Relaxed crystal structures

ScSiO3 (Fd-3m), relaxed in r2SCAN:
{"group": "Fd-3m", "origin": 2, "cell": {"a": 9.207}, "sites": [["Sc", "16c", 0, 0, 0], ["Si", "16d", 0.5, 0.5, 0.5], ["O", "48f", 0.4247, 0.125, 0.125]]}

ScSiO3 (C2/m), relaxed in r2SCAN:
{"group": "C2/m", "cell": {"a": 6.018, "b": 8.665, "c": 4.59, "beta": 98.92}, "sites": [["Sc", "4g", 0, 0.3179, 0], ["Si", "4i", 0.1798, 0, 0.4244], ["O", "4i", 0.366, 0, 0.7261], ["O", "8j", 0.2146, 0.1544, 0.2247]]}

ScSiO3 (P21/c), relaxed in r2SCAN:
{"group": "P2_1/c", "cell": {"a": 4.578, "b": 9.802, "c": 5.261, "beta": 94.63}, "sites": [["Sc", "4e", 0.9294, 0.3419, 0.062], ["Si", "4e", 0.3985, 0.0913, 0.1118], ["O", "4e", 0.6658, 0.1918, 0.2261], ["O", "4e", 0.1635, 0.1764, 0.9195], ["O", "4e", 0.2188, 0.0354, 0.352]]}

ScSiO3 (P41212), relaxed in r2SCAN:
{"group": "P4_12_12", "cell": {"a": 6.393, "c": 10.906}, "sites": [["Sc", "8b", 0.8622, 0.3578, 0.1325], ["Si", "8b", 0.8995, 0.1443, 0.6395], ["O", "8b", 0.0737, 0.9589, 0.6249], ["O", "8b", 0.0569, 0.3302, 0.5814], ["O", "8b", 0.6832, 0.1337, 0.5596]]}

ScSiO3 (P21/c), relaxed in r2SCAN:
{"group": "P2_1/n", "cell": {"a": 4.83, "b": 4.821, "c": 10.672, "beta": 96.15}, "sites": [["Sc", "4e", 0.0258, -0.0578, 0.3439], ["Si", "4e", 0.0832, 0.1028, 0.9161], ["O", "4e", 0.3185, 0.3243, 0.9718], ["O", "4e", 0.2114, 0.8801, 0.8212], ["O", "4e", 0.8376, 0.2565, 0.8221]]}

ScSiO3 (C2/c), relaxed in r2SCAN:
{"group": "C2/c", "cell": {"a": 5.212, "b": 9.877, "c": 9.149, "beta": 94.33}, "sites": [["Sc", "4e", 0, 0.3084, 0.25], ["Sc", "4e", 0, 0.6285, 0.25], ["Si", "8f", 0.0807, 0.0974, 0.9574], ["O", "8f", 0.1777, 0.1709, 0.1153], ["O", "8f", 0.8686, 0.2007, 0.8717], ["O", "8f", 0.3228, 0.0414, 0.862]]}

ScSiO3 (P21/c), relaxed in r2SCAN:
{"group": "P2_1/c", "cell": {"a": 4.585, "b": 19.612, "c": 5.266, "beta": 94.83}, "sites": [["Sc", "4e", 0.8611, 0.2046, 0.8822], ["Sc", "4e", -0.0227, 0.0461, 0.7523], ["Si", "4e", 0.3291, 0.1704, 0.4331], ["Si", "4e", 0.5302, 0.0797, 0.2062], ["O", "4e", 0.5946, 0.221, 0.5483], ["O", "4e", 0.2525, 0.0338, 0.0882], ["O", "4e", 0.0957, 0.2132, 0.239], ["O", "4e", 0.7571, 0.0326, 0.3925], ["O", "4e", 0.1417, 0.1418, 0.6668], ["O", "4e", 0.7065, 0.1089, 0.9675]]}
